Relaxed structures: F-43m NbRuSb(100) on Fd-3m Si(100)

4 cells of NbRuSb(100) on 5 of Si(100), with [011] along [01-3]; the film is strained by −1.3% and −1.3% in the plane and +1.3% along its normal. The learned potential PET-MAD placed the film on the substrate, for up to three pairs of terminations. DFT then relaxed up to 6 Å on each side of the interface, with the rest of the substrate held and the rest of the film rigid, and the same atoms of each slab alone.

The interface (10 H, 32 Nb, 32 Ru, 32 Sb and 85 Si atoms), relaxed in r2SCAN+rVV10:
191
Lattice="3.8403 7.6806 0 -7.6806 3.8403 0 0 0 61.44" pbc="T T F"
H -1.918 1.659 6.589
H -5.758 5.5 6.589
H -1.918 5.5 6.589
H 1.923 5.5 6.589
H -1.918 9.34 6.589
H -5.766 3.691 7.739
H -1.926 3.691 7.739
H -5.766 7.531 7.739
H -1.926 7.531 7.739
H 1.915 7.531 7.739
Si -1.92 2.223 7.963
Si -5.761 6.063 7.963
Si -1.92 6.063 7.963
Si 1.92 6.063 7.963
Si -1.92 9.904 7.963
Si -0.001 1.895 9.254
Si -3.842 5.736 9.254
Si -0.001 5.736 9.254
Si -3.842 9.576 9.254
Si -0.001 9.576 9.254
Si -3.84 3.818 10.611
Si 0 3.818 10.611
Si -3.84 7.658 10.611
Si 0 7.658 10.611
Si -3.84 11.498 10.611
Si -5.761 3.842 11.967
Si -1.921 3.842 11.967
Si 1.92 3.842 11.967
Si -1.921 7.683 11.967
Si 1.92 7.683 11.967
Si -1.92 1.92 13.321
Si -5.76 5.76 13.321
Si -1.92 5.76 13.321
Si 1.92 5.76 13.321
Si -1.92 9.601 13.321
Si -3.84 1.92 14.679
Si 0 1.92 14.679
Si -3.84 5.76 14.679
Si 0 5.76 14.679
Si -3.84 9.601 14.679
Si 0 0 16.037
Si -3.84 3.84 16.037
Si 0 3.84 16.037
Si -3.84 7.681 16.037
Si 0 7.681 16.037
Si -5.76 3.84 17.395
Si -1.92 3.84 17.395
Si 1.92 3.84 17.395
Si -1.92 7.681 17.395
Si 1.92 7.681 17.395
Si -1.92 1.92 18.752
Si -5.76 5.76 18.752
Si -1.92 5.76 18.752
Si 1.92 5.76 18.752
Si -1.92 9.601 18.752
Si -3.84 1.92 20.11
Si 0 1.92 20.11
Si -3.84 5.76 20.11
Si 0 5.76 20.11
Si -3.84 9.601 20.11
Si 0 0 21.468
Si -3.84 3.84 21.468
Si 0 3.84 21.468
Si -3.84 7.681 21.468
Si 0 7.681 21.468
Si -5.76 3.84 22.826
Si -1.92 3.84 22.826
Si 1.92 3.84 22.826
Si -1.92 7.681 22.826
Si 1.92 7.681 22.826
Si -1.92 1.92 24.183
Si -5.76 5.76 24.183
Si -1.92 5.76 24.183
Si 1.92 5.76 24.183
Si -1.92 9.601 24.183
Si 0.015 1.863 25.531
Si -0.016 5.719 25.54
Si -0.019 9.568 25.49
Si -3.824 5.823 25.569
Si -3.82 9.635 25.584
Si -3.848 3.813 26.788
Si -0.115 7.669 26.845
Si -0.055 3.749 26.852
Si -7.598 3.858 27.031
Si -3.702 7.759 26.989
Si -5.79 7.512 28.123
Si 1.819 7.765 28.123
Si -1.975 3.779 28.206
Si -5.437 3.887 28.529
Si -1.801 7.858 28.506
Si 2.097 5.736 29.186
Si -2.75 1.889 29.411
Si -2.275 5.715 29.495
Si -3.419 10.299 29.482
Si -4.73 5.927 29.556
Ru -1.269 9.669 30.21
Ru 0.78 4.153 30.45
Sb -0.512 2.083 31.637
Sb -4.229 4.082 31.838
Nb -1.362 5.02 31.89
Nb -5.304 6.96 31.9
Sb -2.4 7.807 31.872
Nb 0.538 8.856 31.935
Sb 1.543 6.138 31.979
Nb -3.277 10.775 31.966
Ru -2.347 3.044 33.443
Ru -6.238 4.997 33.423
Ru -0.463 6.915 33.489
Ru -4.253 8.885 33.496
Nb -0.447 2.128 34.965
Nb -4.293 4.049 34.99
Sb -1.417 4.987 35.013
Nb 1.469 5.955 35.032
Sb -5.245 6.922 34.999
Nb -2.365 7.887 35.015
Sb 0.513 8.841 35.031
Sb -3.325 10.784 35.047
Ru 0.512 4.043 36.568
Ru -3.328 5.963 36.568
Ru 2.432 7.883 36.568
Ru -1.408 9.803 36.568
Sb -0.446 2.123 38.126
Sb -4.286 4.043 38.126
Nb -1.409 5.004 38.126
Sb 1.474 5.963 38.126
Nb -5.25 6.925 38.126
Sb -2.366 7.884 38.126
Nb 0.511 8.845 38.126
Nb -3.329 10.765 38.126
Ru -2.368 3.083 39.684
Ru -6.209 5.003 39.684
Ru -0.448 6.923 39.684
Ru -4.289 8.843 39.684
Nb -0.449 2.124 41.242
Nb -4.289 4.044 41.242
Sb -1.406 5.003 41.241
Nb 1.471 5.965 41.242
Sb -5.246 6.923 41.241
Nb -2.369 7.885 41.242
Sb 0.514 8.844 41.241
Sb -3.326 10.764 41.241
Ru 0.512 4.043 42.799
Ru -3.328 5.963 42.799
Ru 2.432 7.883 42.799
Ru -1.408 9.803 42.799
Sb -0.446 2.123 44.357
Sb -4.286 4.043 44.357
Nb -1.409 5.004 44.358
Sb 1.474 5.963 44.357
Nb -5.25 6.925 44.358
Sb -2.366 7.884 44.357
Nb 0.511 8.845 44.358
Nb -3.329 10.765 44.358
Ru -2.368 3.083 45.915
Ru -6.209 5.003 45.915
Ru -0.448 6.923 45.915
Ru -4.289 8.843 45.915
Nb -0.449 2.124 47.473
Nb -4.289 4.044 47.473
Sb -1.406 5.003 47.473
Nb 1.471 5.965 47.473
Sb -5.246 6.923 47.473
Nb -2.369 7.885 47.473
Sb 0.514 8.844 47.473
Sb -3.326 10.764 47.473
Ru 0.512 4.043 49.031
Ru -3.328 5.963 49.031
Ru 2.432 7.883 49.031
Ru -1.408 9.803 49.031
Sb -0.453 2.119 50.55
Sb -2.374 7.879 50.55
Sb -4.287 4.052 50.551
Nb -1.4 5.001 50.6
Sb 1.473 5.972 50.551
Nb -5.263 6.933 50.599
Nb 0.497 8.853 50.599
Nb -3.32 10.761 50.6
Ru -2.37 3.087 52.119
Ru -6.21 5.006 52.118
Ru -0.45 6.926 52.118
Ru -4.29 8.848 52.119
Nb -0.517 1.993 53.559
Nb -4.223 4.184 53.563
Nb 1.537 6.104 53.563
Nb -2.437 7.753 53.559
Sb -1.182 4.893 53.857
Sb -5.474 7.041 53.85
Sb 0.287 8.961 53.85
Sb -3.102 10.654 53.857
Ru -3.327 5.967 54.907
Ru 2.433 7.887 54.907

The strained slab of F-43m NbRuSb(100) alone (32 Nb, 32 Ru and 32 Sb atoms), relaxed in r2SCAN+rVV10:
96
Lattice="3.8403 7.6806 0 -7.6806 3.8403 0 0 0 38.4" pbc="T T F"
Ru 0.618 3.974 7.08
Ru -1.302 9.734 7.08
Sb -0.446 1.842 8.173
Sb -4.076 4.184 8.173
Sb 1.684 6.104 8.173
Sb -2.367 7.603 8.173
Nb -1.19 4.877 8.403
Nb -5.253 6.91 8.404
Nb 0.506 8.829 8.403
Nb -3.11 10.638 8.403
Ru -2.261 3.013 9.883
Ru -6.101 4.933 9.883
Ru -0.342 6.853 9.883
Ru -4.182 8.773 9.883
Nb -0.344 2.046 11.389
Nb -4.178 3.979 11.389
Sb -1.303 4.933 11.443
Nb 1.582 5.899 11.389
Sb -5.14 6.852 11.443
Nb -2.265 7.807 11.389
Sb 0.621 8.772 11.443
Sb -3.223 10.694 11.443
Ru 0.619 3.972 12.97
Ru -3.221 5.892 12.97
Ru 2.539 7.812 12.97
Ru -1.301 9.732 12.97
Sb -0.339 2.052 14.527
Sb -4.179 3.972 14.527
Nb -1.302 4.933 14.528
Sb 1.581 5.893 14.527
Nb -5.143 6.854 14.528
Sb -2.259 7.813 14.527
Nb 0.618 8.774 14.528
Nb -3.222 10.694 14.528
Ru -2.261 3.012 16.085
Ru -6.102 4.932 16.085
Ru -0.341 6.852 16.085
Ru -4.182 8.772 16.085
Nb -0.342 2.053 17.644
Nb -4.182 3.973 17.644
Sb -1.299 4.932 17.643
Nb 1.578 5.894 17.644
Sb -5.139 6.853 17.643
Nb -2.262 7.814 17.644
Sb 0.621 8.773 17.643
Sb -3.219 10.693 17.643
Ru 0.619 3.972 19.201
Ru -3.221 5.892 19.201
Ru 2.539 7.812 19.201
Ru -1.301 9.732 19.201
Sb -0.339 2.052 20.759
Sb -4.179 3.972 20.759
Nb -1.302 4.933 20.76
Sb 1.581 5.893 20.759
Nb -5.143 6.854 20.76
Sb -2.259 7.813 20.759
Nb 0.618 8.774 20.76
Nb -3.222 10.694 20.76
Ru -2.261 3.012 22.317
Ru -6.102 4.932 22.317
Ru -0.341 6.852 22.317
Ru -4.182 8.772 22.317
Nb -0.342 2.053 23.875
Nb -4.182 3.973 23.875
Sb -1.299 4.932 23.875
Nb 1.578 5.894 23.875
Sb -5.139 6.853 23.875
Nb -2.262 7.814 23.875
Sb 0.621 8.773 23.875
Sb -3.219 10.693 23.875
Ru 0.619 3.972 25.433
Ru -3.221 5.892 25.433
Ru 2.539 7.812 25.433
Ru -1.301 9.732 25.433
Sb -0.346 2.048 26.952
Sb -4.18 3.981 26.953
Nb -1.293 4.93 27.002
Sb 1.58 5.901 26.953
Nb -5.156 6.862 27.001
Sb -2.267 7.808 26.952
Nb 0.604 8.782 27.001
Nb -3.213 10.69 27.002
Ru -2.263 3.016 28.52
Ru -6.104 4.935 28.52
Ru -0.343 6.855 28.52
Ru -4.183 8.777 28.52
Nb -0.41 1.922 29.961
Nb -4.116 4.113 29.965
Nb 1.644 6.033 29.965
Nb -2.33 7.682 29.961
Sb -1.075 4.822 30.259
Sb -5.367 6.97 30.252
Sb 0.394 8.89 30.252
Sb -2.995 10.583 30.259
Ru -3.22 5.896 31.309
Ru 2.54 7.816 31.309
